Relaxed structures from a DFT study of CH adsorbed on Rh(111) precovered with 4.0 I per nm²

They can include metastable forms and reference structures, such as a clean host or a free molecule. Learned potentials proposed many of the starting structures, and made any amorphous part.

A slab (CHI4Rh64), relaxed in rev-vdW-DF2 with the first 32 atoms held:
70
Lattice="10.7803 0 0 -5.3901 9.336 0 0 0 22.5" pbc="T T F"
Rh 0 1.556 6
Rh 2.695 1.556 6
Rh 5.39 1.556 6
Rh 8.085 1.556 6
Rh -1.347 3.89 6
Rh 1.347 3.89 6
Rh 4.043 3.89 6
Rh 6.738 3.89 6
Rh -2.695 6.224 6
Rh 0 6.224 6
Rh 2.695 6.224 6
Rh 5.39 6.224 6
Rh -4.043 8.558 6
Rh -1.348 8.558 6
Rh 1.348 8.558 6
Rh 4.043 8.558 6
Rh 1.347 0.778 8.2
Rh 4.043 0.778 8.2
Rh 6.738 0.778 8.2
Rh 9.433 0.778 8.2
Rh 0 3.112 8.2
Rh 2.695 3.112 8.2
Rh 5.39 3.112 8.2
Rh 8.085 3.112 8.2
Rh -1.347 5.446 8.2
Rh 1.347 5.446 8.2
Rh 4.043 5.446 8.2
Rh 6.738 5.446 8.2
Rh -2.695 7.78 8.2
Rh 0 7.78 8.2
Rh 2.695 7.78 8.2
Rh 5.39 7.78 8.2
Rh 2.694 0.001 10.353
Rh -1.348 2.334 10.398
Rh 1.346 2.339 10.359
Rh 4.043 2.335 10.402
Rh 6.736 2.335 10.362
Rh 0.003 4.673 10.368
Rh 2.688 4.672 10.367
Rh 5.386 4.671 10.357
Rh 8.083 4.669 10.362
Rh -1.345 7.008 10.368
Rh 1.348 7.002 10.427
Rh 4.036 7.006 10.367
Rh 6.737 7.001 10.402
Rh -0.004 9.331 10.368
Rh 2.692 9.331 10.368
Rh 5.384 9.335 10.359
Rh 8.113 1.576 12.547
Rh -1.351 3.856 12.547
Rh 1.344 3.863 12.517
Rh 4.04 3.857 12.548
Rh 6.734 3.892 12.526
Rh 5.418 6.243 12.548
Rh -1.385 8.58 12.518
Rh 4.064 8.575 12.517
Rh -0.031 1.574 12.55
Rh 2.715 1.573 12.552
Rh 5.351 1.576 12.55
Rh -2.732 6.248 12.55
Rh -4.048 8.533 12.552
Rh -0.022 6.22 12.68
Rh 2.709 6.216 12.685
Rh 1.34 8.579 12.68
C 1.342 7.006 13.842
I 1.33 0.788 14.722
I 6.732 1.046 14.775
I -1.582 5.318 14.775
I 4.26 5.321 14.783
H 1.341 7.006 14.945

A slab (CHI4Rh64), relaxed in rev-vdW-DF2 with the first 32 atoms held:
70
Lattice="10.7803 0 0 -5.3901 9.336 0 0 0 22.5" pbc="T T F"
Rh 0 1.556 6
Rh 2.695 1.556 6
Rh 5.39 1.556 6
Rh 8.085 1.556 6
Rh -1.347 3.89 6
Rh 1.347 3.89 6
Rh 4.043 3.89 6
Rh 6.738 3.89 6
Rh -2.695 6.224 6
Rh 0 6.224 6
Rh 2.695 6.224 6
Rh 5.39 6.224 6
Rh -4.043 8.558 6
Rh -1.348 8.558 6
Rh 1.348 8.558 6
Rh 4.043 8.558 6
Rh 1.347 0.778 8.2
Rh 4.043 0.778 8.2
Rh 6.738 0.778 8.2
Rh 9.433 0.778 8.2
Rh 0 3.112 8.2
Rh 2.695 3.112 8.2
Rh 5.39 3.112 8.2
Rh 8.085 3.112 8.2
Rh -1.347 5.446 8.2
Rh 1.347 5.446 8.2
Rh 4.043 5.446 8.2
Rh 6.738 5.446 8.2
Rh -2.695 7.78 8.2
Rh 0 7.78 8.2
Rh 2.695 7.78 8.2
Rh 5.39 7.78 8.2
Rh 2.692 0.001 10.357
Rh 10.772 0.002 10.36
Rh -1.352 2.34 10.376
Rh 1.346 2.33 10.382
Rh 4.041 2.343 10.385
Rh 6.738 2.328 10.403
Rh -2.698 4.672 10.359
Rh 0.004 4.663 10.359
Rh 2.689 4.672 10.364
Rh 5.39 4.664 10.371
Rh -1.35 7.016 10.382
Rh 1.352 6.996 10.369
Rh 4.037 7.005 10.381
Rh 6.729 6.998 10.387
Rh -0.009 9.333 10.361
Rh 2.695 9.331 10.362
Rh 1.33 3.863 12.512
Rh 4.036 3.875 12.549
Rh -4.051 8.552 12.522
Rh -1.391 8.552 12.546
Rh 4.065 8.552 12.533
Rh 8.048 1.549 12.56
Rh 0.027 1.577 12.557
Rh 2.65 1.585 12.556
Rh 5.407 1.571 12.566
Rh -1.324 3.906 12.569
Rh 6.741 3.879 12.567
Rh -0.043 6.212 12.587
Rh 5.404 6.247 12.551
Rh -2.707 6.253 12.566
Rh 1.323 8.593 12.592
Rh 2.663 6.229 12.691
C 1.235 7.059 13.794
I 9.468 0.738 14.722
I 3.997 0.78 14.724
I -2.632 4.713 14.748
I 4.126 5.372 14.778
H 1.188 7.088 14.897

A slab (CHI4Rh64), relaxed in rev-vdW-DF2 with the first 32 atoms held:
70
Lattice="10.7803 0 0 -5.3901 9.336 0 0 0 22.5" pbc="T T F"
Rh 0 1.556 6
Rh 2.695 1.556 6
Rh 5.39 1.556 6
Rh 8.085 1.556 6
Rh -1.347 3.89 6
Rh 1.347 3.89 6
Rh 4.043 3.89 6
Rh 6.738 3.89 6
Rh -2.695 6.224 6
Rh 0 6.224 6
Rh 2.695 6.224 6
Rh 5.39 6.224 6
Rh -4.043 8.558 6
Rh -1.348 8.558 6
Rh 1.348 8.558 6
Rh 4.043 8.558 6
Rh 1.347 0.778 8.2
Rh 4.043 0.778 8.2
Rh 6.738 0.778 8.2
Rh 9.433 0.778 8.2
Rh 0 3.112 8.2
Rh 2.695 3.112 8.2
Rh 5.39 3.112 8.2
Rh 8.085 3.112 8.2
Rh -1.347 5.446 8.2
Rh 1.347 5.446 8.2
Rh 4.043 5.446 8.2
Rh 6.738 5.446 8.2
Rh -2.695 7.78 8.2
Rh 0 7.78 8.2
Rh 2.695 7.78 8.2
Rh 5.39 7.78 8.2
Rh 2.692 0.002 10.382
Rh 1.347 2.339 10.359
Rh 4.047 2.334 10.377
Rh 6.735 2.334 10.363
Rh 9.425 2.339 10.384
Rh -2.697 4.67 10.363
Rh 0.01 4.67 10.384
Rh 2.685 4.672 10.36
Rh 5.378 4.675 10.394
Rh -4.04 6.998 10.377
Rh -1.347 7.006 10.364
Rh 1.33 7.012 10.398
Rh 4.034 7.009 10.36
Rh -0.003 9.334 10.364
Rh 2.699 9.326 10.384
Rh 5.385 9.334 10.359
Rh -0.012 1.563 12.516
Rh 5.367 1.571 12.548
Rh 8.119 1.583 12.549
Rh -1.354 3.847 12.549
Rh 1.328 3.865 12.543
Rh 6.722 3.899 12.527
Rh -2.719 6.237 12.548
Rh -1.385 8.579 12.518
Rh 4.054 8.587 12.543
Rh 2.692 1.516 12.552
Rh 4.069 3.909 12.568
Rh 2.732 6.203 12.589
Rh 5.386 6.192 12.568
Rh -4.01 8.581 12.552
Rh -0.008 6.225 12.682
Rh 1.343 8.564 12.682
C 1.429 6.955 13.815
I 2.672 3.083 14.725
I 5.404 7.815 14.725
I 6.743 1.033 14.768
I -1.566 5.314 14.768
H 1.465 6.934 14.917
